Relaxed structures from a DFT study of the reaction SiH4(g) + H* → SiH3* + H2(g) (exchange with a surface group; the molecule's Si atom gives one of its own H atoms to the leaving group, and takes the surface's) at a surface Si atom on H-covered Si(001)-2×1, strained by +3.0% in its plane

They can include metastable forms and reference structures, such as a clean host or a free molecule. Learned potentials proposed many of the starting structures, and made any amorphous part.

A slab (H52Si113), relaxed in r2SCAN+rVV10 with the first 64 atoms held:
165
Lattice="15.836 0 0 0 15.836 0 0 0 27.5" pbc="T T F"
H 1.98 0.826 6
H 5.939 0.826 6
H 9.898 0.826 6
H 13.857 0.826 6
H 1.98 3.134 6
H 5.939 3.134 6
H 9.898 3.134 6
H 13.857 3.134 6
H 1.98 4.785 6
H 5.939 4.785 6
H 9.898 4.785 6
H 13.857 4.785 6
H 1.98 7.093 6
H 5.939 7.093 6
H 9.898 7.093 6
H 13.857 7.093 6
H 1.98 8.743 6
H 5.939 8.743 6
H 9.898 8.743 6
H 13.857 8.743 6
H 1.98 11.052 6
H 5.939 11.052 6
H 9.898 11.052 6
H 13.857 11.052 6
H 1.98 12.703 6
H 5.939 12.703 6
H 9.898 12.703 6
H 13.857 12.703 6
H 1.98 15.011 6
H 5.939 15.011 6
H 9.898 15.011 6
H 13.857 15.011 6
Si 1.98 1.98 6.942
Si 5.939 1.98 6.942
Si 9.898 1.98 6.942
Si 13.857 1.98 6.942
Si 1.98 5.939 6.942
Si 5.939 5.939 6.942
Si 9.898 5.939 6.942
Si 13.857 5.939 6.942
Si 1.98 9.898 6.942
Si 5.939 9.898 6.942
Si 9.898 9.898 6.942
Si 13.857 9.898 6.942
Si 1.98 13.857 6.942
Si 5.939 13.857 6.942
Si 9.898 13.857 6.942
Si 13.857 13.857 6.942
Si 0 1.98 8.273
Si 3.959 1.98 8.273
Si 7.918 1.98 8.273
Si 11.877 1.98 8.273
Si 0 5.939 8.273
Si 3.959 5.939 8.273
Si 7.918 5.939 8.273
Si 11.877 5.939 8.273
Si 0 9.898 8.273
Si 3.959 9.898 8.273
Si 7.918 9.898 8.273
Si 11.877 9.898 8.273
Si 0 13.857 8.273
Si 3.959 13.857 8.273
Si 7.918 13.857 8.273
Si 11.877 13.857 8.273
Si 3.992 0 9.601
Si 7.885 0 9.601
Si 11.91 0 9.6
Si 15.803 0 9.6
Si 3.993 3.959 9.601
Si 7.884 3.959 9.601
Si 11.909 3.959 9.6
Si 15.804 3.959 9.6
Si 3.992 7.918 9.601
Si 7.885 7.918 9.601
Si 11.91 7.918 9.601
Si 15.804 7.918 9.6
Si 3.992 11.877 9.601
Si 7.885 11.877 9.601
Si 11.91 11.877 9.6
Si 15.804 11.877 9.6
Si 1.979 0 10.835
Si 9.898 0 10.835
Si 1.98 3.959 10.835
Si 9.897 3.959 10.835
Si 1.98 7.917 10.836
Si 9.897 7.917 10.836
Si 1.979 11.877 10.835
Si 9.897 11.877 10.835
Si 5.939 0 11.022
Si 13.857 0 11.021
Si 5.939 3.961 11.024
Si 13.856 3.958 11.019
Si 5.939 7.917 11.024
Si 13.857 7.918 11.02
Si 5.939 11.876 11.023
Si 13.857 11.879 11.019
Si 1.979 1.979 12.113
Si 9.898 1.98 12.112
Si 1.98 5.938 12.115
Si 9.896 5.938 12.114
Si 1.979 9.898 12.113
Si 9.898 9.898 12.113
Si 1.979 13.856 12.113
Si 9.897 13.857 12.113
Si 5.938 1.98 12.4
Si 13.857 1.979 12.399
Si 5.938 5.94 12.406
Si 13.856 5.936 12.397
Si 5.938 9.897 12.402
Si 13.857 9.9 12.395
Si 5.938 13.856 12.401
Si 13.856 13.857 12.399
Si 0.129 1.979 13.595
Si 3.829 1.979 13.595
Si 8.048 1.98 13.595
Si 11.748 1.979 13.595
Si 0.127 5.936 13.593
Si 3.828 5.938 13.602
Si 8.048 5.939 13.602
Si 11.75 5.937 13.592
Si 0.126 9.9 13.592
Si 3.828 9.898 13.597
Si 8.049 9.898 13.597
Si 11.75 9.9 13.592
Si 0.129 13.857 13.595
Si 3.829 13.856 13.596
Si 8.048 13.857 13.596
Si 11.748 13.857 13.595
Si 0.768 0 14.77
Si 3.19 0 14.77
Si 8.687 0 14.77
Si 11.108 0.001 14.77
Si 0.766 3.959 14.771
Si 3.187 3.957 14.772
Si 8.689 3.957 14.772
Si 11.11 3.959 14.77
Si 0.758 7.918 14.765
Si 3.176 7.92 14.766
Si 8.701 7.92 14.767
Si 11.119 7.918 14.764
Si 0.767 11.877 14.77
Si 3.188 11.877 14.771
Si 8.688 11.878 14.771
Si 11.109 11.877 14.769
H 5.94 6.16 16.002
H 0.275 0 16.18
H 3.682 0.002 16.181
H 8.194 0.001 16.181
H 11.601 0 16.18
H 3.677 3.949 16.183
H 8.199 3.95 16.184
H 0.272 3.958 16.181
H 11.604 3.959 16.18
H 0.267 7.919 16.176
H 3.643 7.929 16.185
H 8.233 7.929 16.186
H 11.608 7.919 16.176
H 0.273 11.875 16.18
H 3.68 11.877 16.182
H 8.196 11.877 16.182
H 11.603 11.876 16.179
Si 5.94 6.457 17.458
H 5.936 7.924 17.663
H 4.73 5.864 18.075
H 7.156 5.873 18.072

A slab (H52Si113), relaxed in r2SCAN+rVV10 with the first 64 atoms held:
165
Lattice="15.836 0 0 0 15.836 0 0 0 27.5" pbc="T T F"
H 1.98 0.826 6
H 5.939 0.826 6
H 9.898 0.826 6
H 13.857 0.826 6
H 1.98 3.134 6
H 5.939 3.134 6
H 9.898 3.134 6
H 13.857 3.134 6
H 1.98 4.785 6
H 5.939 4.785 6
H 9.898 4.785 6
H 13.857 4.785 6
H 1.98 7.093 6
H 5.939 7.093 6
H 9.898 7.093 6
H 13.857 7.093 6
H 1.98 8.743 6
H 5.939 8.743 6
H 9.898 8.743 6
H 13.857 8.743 6
H 1.98 11.052 6
H 5.939 11.052 6
H 9.898 11.052 6
H 13.857 11.052 6
H 1.98 12.703 6
H 5.939 12.703 6
H 9.898 12.703 6
H 13.857 12.703 6
H 1.98 15.011 6
H 5.939 15.011 6
H 9.898 15.011 6
H 13.857 15.011 6
Si 1.98 1.98 6.942
Si 5.939 1.98 6.942
Si 9.898 1.98 6.942
Si 13.857 1.98 6.942
Si 1.98 5.939 6.942
Si 5.939 5.939 6.942
Si 9.898 5.939 6.942
Si 13.857 5.939 6.942
Si 1.98 9.898 6.942
Si 5.939 9.898 6.942
Si 9.898 9.898 6.942
Si 13.857 9.898 6.942
Si 1.98 13.857 6.942
Si 5.939 13.857 6.942
Si 9.898 13.857 6.942
Si 13.857 13.857 6.942
Si 0 1.98 8.273
Si 3.959 1.98 8.273
Si 7.918 1.98 8.273
Si 11.877 1.98 8.273
Si 0 5.939 8.273
Si 3.959 5.939 8.273
Si 7.918 5.939 8.273
Si 11.877 5.939 8.273
Si 0 9.898 8.273
Si 3.959 9.898 8.273
Si 7.918 9.898 8.273
Si 11.877 9.898 8.273
Si 0 13.857 8.273
Si 3.959 13.857 8.273
Si 7.918 13.857 8.273
Si 11.877 13.857 8.273
Si 3.991 0 9.6
Si 7.885 0 9.6
Si 11.911 0.001 9.599
Si 15.803 0 9.6
Si 3.991 3.959 9.6
Si 7.885 3.959 9.6
Si 11.911 3.959 9.599
Si 15.803 3.959 9.6
Si 3.992 7.919 9.601
Si 7.885 7.919 9.601
Si 11.909 7.919 9.602
Si 15.803 7.919 9.601
Si 3.992 11.877 9.601
Si 7.886 11.876 9.601
Si 11.909 11.876 9.602
Si 15.802 11.877 9.601
Si 1.98 0 10.835
Si 9.899 0.001 10.832
Si 1.98 3.959 10.835
Si 9.898 3.958 10.831
Si 1.979 7.918 10.835
Si 9.897 7.92 10.838
Si 1.979 11.877 10.835
Si 9.897 11.875 10.838
Si 5.938 0 11.02
Si 13.857 0 11.021
Si 5.938 3.958 11.02
Si 13.857 3.959 11.021
Si 5.939 7.919 11.023
Si 13.856 7.919 11.023
Si 5.939 11.876 11.022
Si 13.856 11.876 11.023
Si 1.979 1.98 12.113
Si 9.898 1.98 12.112
Si 1.979 5.938 12.113
Si 9.899 5.936 12.108
Si 1.979 9.897 12.114
Si 9.895 9.898 12.124
Si 1.979 13.856 12.113
Si 9.899 13.859 12.108
Si 5.938 1.979 12.399
Si 13.857 1.98 12.4
Si 5.937 5.937 12.397
Si 13.857 5.938 12.399
Si 5.939 9.898 12.405
Si 13.854 9.898 12.404
Si 5.937 13.857 12.397
Si 13.857 13.857 12.399
Si 0.129 1.979 13.596
Si 3.83 1.979 13.595
Si 8.047 1.98 13.594
Si 11.747 1.98 13.595
Si 0.13 5.938 13.596
Si 3.83 5.938 13.595
Si 8.047 5.934 13.586
Si 11.747 5.937 13.592
Si 0.129 9.897 13.597
Si 3.829 9.898 13.597
Si 8.045 9.898 13.611
Si 11.745 9.897 13.607
Si 0.13 13.856 13.596
Si 3.83 13.856 13.595
Si 8.048 13.86 13.586
Si 11.747 13.858 13.593
Si 0.769 0 14.77
Si 3.191 0 14.77
Si 8.686 0 14.767
Si 11.107 0 14.769
Si 0.769 3.959 14.771
Si 3.19 3.959 14.77
Si 8.686 3.959 14.768
Si 11.108 3.959 14.768
Si 0.769 7.917 14.771
Si 3.191 7.918 14.77
Si 8.685 7.906 14.768
Si 11.108 7.911 14.775
Si 0.769 11.877 14.771
Si 3.191 11.877 14.771
Si 8.685 11.89 14.772
Si 11.108 11.883 14.775
H 0.276 -0.001 16.18
H 3.683 0.001 16.181
H 11.599 -0.001 16.179
H 0.276 3.958 16.182
H 3.682 3.959 16.181
H 8.193 3.963 16.178
H 11.599 3.961 16.179
H 0.276 7.916 16.182
H 3.683 7.917 16.181
H 8.179 7.867 16.172
H 11.603 7.897 16.184
H 0.276 11.877 16.182
H 3.683 11.878 16.182
H 8.182 11.926 16.177
H 11.605 11.896 16.184
H 8.192 15.832 16.177
H 9.882 9.9 17.184
H 7.596 9.896 17.979
Si 9.011 9.703 18.368
H 9.202 8.33 18.89
H 9.378 10.691 19.411

A slab (H52Si113), relaxed in r2SCAN+rVV10 with the first 64 atoms held:
165
Lattice="15.836 0 0 0 15.836 0 0 0 27.5" pbc="T T F"
H 1.98 0.826 6
H 5.939 0.826 6
H 9.898 0.826 6
H 13.857 0.826 6
H 1.98 3.134 6
H 5.939 3.134 6
H 9.898 3.134 6
H 13.857 3.134 6
H 1.98 4.785 6
H 5.939 4.785 6
H 9.898 4.785 6
H 13.857 4.785 6
H 1.98 7.093 6
H 5.939 7.093 6
H 9.898 7.093 6
H 13.857 7.093 6
H 1.98 8.743 6
H 5.939 8.743 6
H 9.898 8.743 6
H 13.857 8.743 6
H 1.98 11.052 6
H 5.939 11.052 6
H 9.898 11.052 6
H 13.857 11.052 6
H 1.98 12.703 6
H 5.939 12.703 6
H 9.898 12.703 6
H 13.857 12.703 6
H 1.98 15.011 6
H 5.939 15.011 6
H 9.898 15.011 6
H 13.857 15.011 6
Si 1.98 1.98 6.942
Si 5.939 1.98 6.942
Si 9.898 1.98 6.942
Si 13.857 1.98 6.942
Si 1.98 5.939 6.942
Si 5.939 5.939 6.942
Si 9.898 5.939 6.942
Si 13.857 5.939 6.942
Si 1.98 9.898 6.942
Si 5.939 9.898 6.942
Si 9.898 9.898 6.942
Si 13.857 9.898 6.942
Si 1.98 13.857 6.942
Si 5.939 13.857 6.942
Si 9.898 13.857 6.942
Si 13.857 13.857 6.942
Si 0 1.98 8.273
Si 3.959 1.98 8.273
Si 7.918 1.98 8.273
Si 11.877 1.98 8.273
Si 0 5.939 8.273
Si 3.959 5.939 8.273
Si 7.918 5.939 8.273
Si 11.877 5.939 8.273
Si 0 9.898 8.273
Si 3.959 9.898 8.273
Si 7.918 9.898 8.273
Si 11.877 9.898 8.273
Si 0 13.857 8.273
Si 3.959 13.857 8.273
Si 7.918 13.857 8.273
Si 11.877 13.857 8.273
Si 3.992 0 9.601
Si 7.885 0 9.6
Si 11.911 0 9.6
Si 15.803 0 9.601
Si 3.992 3.959 9.6
Si 7.885 3.959 9.601
Si 11.91 3.959 9.601
Si 15.803 3.959 9.601
Si 3.992 7.918 9.601
Si 7.885 7.918 9.6
Si 11.91 7.918 9.601
Si 15.803 7.918 9.601
Si 3.992 11.877 9.6
Si 7.885 11.877 9.6
Si 11.91 11.877 9.6
Si 15.803 11.877 9.6
Si 1.98 0 10.835
Si 9.898 -0.001 10.834
Si 1.98 3.959 10.835
Si 9.897 3.96 10.835
Si 1.98 7.918 10.835
Si 9.898 7.918 10.835
Si 1.979 11.877 10.835
Si 9.898 11.878 10.834
Si 5.938 0 11.021
Si 13.857 0 11.022
Si 5.939 3.959 11.021
Si 13.856 3.959 11.022
Si 5.939 7.918 11.022
Si 13.857 7.918 11.022
Si 5.939 11.877 11.021
Si 13.857 11.877 11.021
Si 1.98 1.98 12.114
Si 9.898 1.979 12.111
Si 1.979 5.938 12.113
Si 9.897 5.939 12.115
Si 1.979 9.897 12.113
Si 9.898 9.898 12.111
Si 1.979 13.856 12.113
Si 9.898 13.857 12.113
Si 5.938 1.979 12.399
Si 13.857 1.98 12.4
Si 5.938 5.939 12.401
Si 13.856 5.939 12.401
Si 5.938 9.898 12.399
Si 13.857 9.898 12.4
Si 5.938 13.856 12.4
Si 13.856 13.856 12.4
Si 0.129 1.98 13.596
Si 3.83 1.979 13.596
Si 8.048 1.979 13.591
Si 11.747 1.98 13.594
Si 0.13 5.938 13.596
Si 3.829 5.938 13.596
Si 8.047 5.939 13.598
Si 11.747 5.939 13.598
Si 0.13 9.897 13.596
Si 3.83 9.898 13.596
Si 8.048 9.898 13.592
Si 11.747 9.898 13.595
Si 0.13 13.856 13.596
Si 3.829 13.856 13.595
Si 8.047 13.857 13.595
Si 11.748 13.857 13.596
Si 0.769 0 14.77
Si 3.191 0 14.771
Si 8.686 0.001 14.77
Si 11.107 0.001 14.77
Si 0.769 3.959 14.772
Si 3.19 3.959 14.771
Si 8.685 3.956 14.769
Si 11.108 3.958 14.771
Si 0.769 7.918 14.771
Si 3.191 7.918 14.77
Si 8.685 7.921 14.771
Si 11.108 7.919 14.772
Si 0.769 11.877 14.771
Si 3.19 11.877 14.77
Si 8.686 11.877 14.769
Si 11.107 11.877 14.77
H 0.276 0 16.181
H 3.683 0 16.181
H 8.193 0.002 16.18
H 11.599 0.001 16.181
H 8.184 3.947 16.175
H 0.276 3.958 16.182
H 3.683 3.959 16.182
H 11.606 3.955 16.179
H 0.276 7.918 16.182
H 3.683 7.918 16.181
H 8.184 7.929 16.177
H 11.607 7.925 16.18
H 0.276 11.876 16.181
H 3.682 11.878 16.181
H 8.193 11.875 16.179
H 11.6 11.876 16.18
H 9.962 7.028 18.234
H 9.934 4.613 18.34
H 7.853 5.848 18.34
Si 9.262 5.851 18.799
H 9.301 5.916 20.279

A slab (H50Si113), relaxed in r2SCAN+rVV10 with the first 64 atoms held:
163
Lattice="15.836 0 0 0 15.836 0 0 0 27.5" pbc="T T F"
H 1.98 0.826 6
H 5.939 0.826 6
H 9.898 0.826 6
H 13.857 0.826 6
H 1.98 3.134 6
H 5.939 3.134 6
H 9.898 3.134 6
H 13.857 3.134 6
H 1.98 4.785 6
H 5.939 4.785 6
H 9.898 4.785 6
H 13.857 4.785 6
H 1.98 7.093 6
H 5.939 7.093 6
H 9.898 7.093 6
H 13.857 7.093 6
H 1.98 8.743 6
H 5.939 8.743 6
H 9.898 8.743 6
H 13.857 8.743 6
H 1.98 11.052 6
H 5.939 11.052 6
H 9.898 11.052 6
H 13.857 11.052 6
H 1.98 12.703 6
H 5.939 12.703 6
H 9.898 12.703 6
H 13.857 12.703 6
H 1.98 15.011 6
H 5.939 15.011 6
H 9.898 15.011 6
H 13.857 15.011 6
Si 1.98 1.98 6.942
Si 5.939 1.98 6.942
Si 9.898 1.98 6.942
Si 13.857 1.98 6.942
Si 1.98 5.939 6.942
Si 5.939 5.939 6.942
Si 9.898 5.939 6.942
Si 13.857 5.939 6.942
Si 1.98 9.898 6.942
Si 5.939 9.898 6.942
Si 9.898 9.898 6.942
Si 13.857 9.898 6.942
Si 1.98 13.857 6.942
Si 5.939 13.857 6.942
Si 9.898 13.857 6.942
Si 13.857 13.857 6.942
Si 0 1.98 8.273
Si 3.959 1.98 8.273
Si 7.918 1.98 8.273
Si 11.877 1.98 8.273
Si 0 5.939 8.273
Si 3.959 5.939 8.273
Si 7.918 5.939 8.273
Si 11.877 5.939 8.273
Si 0 9.898 8.273
Si 3.959 9.898 8.273
Si 7.918 9.898 8.273
Si 11.877 9.898 8.273
Si 0 13.857 8.273
Si 3.959 13.857 8.273
Si 7.918 13.857 8.273
Si 11.877 13.857 8.273
Si 3.992 0 9.601
Si 7.885 0 9.601
Si 11.909 0.001 9.6
Si 15.803 0 9.601
Si 3.993 3.96 9.599
Si 7.886 3.958 9.601
Si 11.91 3.959 9.6
Si 15.803 3.959 9.601
Si 3.99 7.918 9.601
Si 7.884 7.917 9.601
Si 11.91 7.918 9.601
Si 15.803 7.919 9.602
Si 3.993 11.876 9.6
Si 7.886 11.877 9.602
Si 11.911 11.879 9.6
Si 15.804 11.877 9.601
Si 1.98 0 10.835
Si 9.897 0.001 10.836
Si 1.981 3.96 10.836
Si 9.899 3.956 10.833
Si 1.98 7.918 10.834
Si 9.897 7.917 10.834
Si 1.98 11.877 10.835
Si 9.899 11.88 10.832
Si 5.938 0 11.022
Si 13.856 0.001 11.022
Si 5.939 3.959 11.021
Si 13.856 3.959 11.022
Si 5.937 7.917 11.022
Si 13.855 7.919 11.022
Si 5.939 11.877 11.022
Si 13.856 11.879 11.021
Si 1.98 1.98 12.112
Si 9.897 1.98 12.114
Si 1.98 5.94 12.114
Si 9.899 5.937 12.108
Si 1.979 9.897 12.114
Si 9.898 9.899 12.107
Si 1.979 13.856 12.113
Si 9.898 13.857 12.113
Si 5.938 1.98 12.4
Si 13.857 1.98 12.4
Si 5.937 5.938 12.4
Si 13.854 5.938 12.4
Si 5.936 9.896 12.4
Si 13.856 9.899 12.399
Si 5.937 13.855 12.399
Si 13.855 13.857 12.399
Si 0.129 1.979 13.594
Si 3.828 1.98 13.595
Si 8.046 1.979 13.596
Si 11.746 1.98 13.597
Si 0.128 5.939 13.595
Si 3.829 5.94 13.598
Si 8.049 5.937 13.588
Si 11.746 5.937 13.596
Si 0.127 9.899 13.593
Si 3.829 9.897 13.598
Si 8.049 9.896 13.586
Si 11.743 9.9 13.593
Si 0.13 13.856 13.594
Si 3.828 13.855 13.594
Si 8.046 13.854 13.595
Si 11.746 13.855 13.595
Si 0.768 0 14.77
Si 3.19 0 14.769
Si 11.108 0 14.77
Si 0.769 3.959 14.771
Si 3.19 3.96 14.773
Si 8.684 3.959 14.77
Si 11.106 3.959 14.772
Si 0.765 7.919 14.768
Si 3.186 7.919 14.774
Si 8.683 7.917 14.771
Si 11.103 7.919 14.766
Si 0.769 11.877 14.77
Si 3.19 11.877 14.771
Si 8.683 11.875 14.769
Si 11.105 11.876 14.771
Si 8.685 15.834 14.769
H 0.277 0 16.181
H 11.599 0.002 16.18
H 0.276 3.961 16.181
H 3.685 3.961 16.182
H 8.191 3.958 16.18
H 11.597 3.96 16.183
H 0.275 7.918 16.179
H 3.668 7.917 16.187
H 11.594 7.917 16.178
H 0.278 11.877 16.182
H 3.682 11.879 16.182
H 8.186 11.877 16.178
H 11.597 11.873 16.182
H 3.682 15.834 16.18
H 8.193 15.833 16.18
H 6.367 7.901 16.908
Si 7.854 7.935 16.956
H 8.333 6.755 17.722
H 8.278 9.17 17.665
